Relaxed crystal structures

LaB3O6 (C2/c), relaxed in HSE06:
{"group": "I2/a", "cell": {"a": 7.933, "b": 8.167, "c": 6.536, "beta": 93.43}, "sites": [["La", "4e", 0.25, 0.0485, 0], ["B", "4e", 0.25, 0.4725, 0], ["B", "8f", 0.4775, 0.6802, 0.8969], ["O", "8f", 0.3528, 0.5635, 0.8637], ["O", "8f", 0.6446, 0.6344, 0.8609], ["O", "8f", 0.4534, 0.8337, 0.9555]]}

LaB3O6 (R3), relaxed in HSE06:
{"group": "R3", "cell": {"a": 6.937, "c": 6.259}, "sites": [["La", "3a", 0, 0, 0], ["B", "9b", 0.5197, 0.632, 0.1168], ["O", "9b", 0.6954, 0.5966, 1.0161], ["O", "9b", 0.2992, 0.456, 0.051]]}

LaB3O6 (Cc), relaxed in HSE06:
{"group": "Cc", "cell": {"a": 8.873, "b": 4.515, "c": 11.127, "beta": 128.86}, "sites": [["La", "4a", 0, 0.193, 0], ["B", "4a", 0.1159, 0.691, 0.8872], ["B", "4a", 0.0651, 0.1882, 0.7577], ["B", "4a", 0.2853, 0.6655, 0.1841], ["O", "4a", 0.9227, 0.7037, 0.8341], ["O", "4a", 0.8576, 0.1448, 0.7021], ["O", "4a", 0.7554, 0.6978, 0.5502], ["O", "4a", 0.6691, 0.1159, 0.3905], ["O", "4a", 0.6455, 0.6175, 0.2972], ["O", "4a", 0.5875, 0.193, 0.1445]]}

LaB3O6 (C2), relaxed in HSE06:
{"group": "C2", "cell": {"a": 6.233, "b": 6.051, "c": 6.527, "beta": 113.81}, "sites": [["La", "2b", 0, 0.57, 0.5], ["B", "2a", 0, -0.1406, 0], ["B", "4c", 0.7412, 0.0217, 0.1892], ["O", "4c", 0.8296, 0.0014, 0.0333], ["O", "4c", 0.1252, 0.7187, 0.1979], ["O", "4c", 0.7484, 0.8733, 0.3475]]}

LaB3O6 (P21), relaxed in HSE06:
{"group": "P2_1", "cell": {"a": 9.593, "b": 4.245, "c": 4.517, "beta": 105.87}, "sites": [["La", "2a", 0.8153, 0, 0.8567], ["B", "2a", 0.074, 0.0335, 0.6246], ["B", "2a", 0.3526, 0.0227, 0.7406], ["B", "2a", 0.501, -0.0017, 0.3225], ["O", "2a", 0.9434, 0.8765, 0.4352], ["O", "2a", 0.0802, -0.0111, 0.9417], ["O", "2a", 0.2102, -0.0743, 0.5614], ["O", "2a", 0.3771, -0.049, 0.0662], ["O", "2a", 0.466, 0.8528, 0.607], ["O", "2a", 0.633, 0.8581, 0.3081]]}
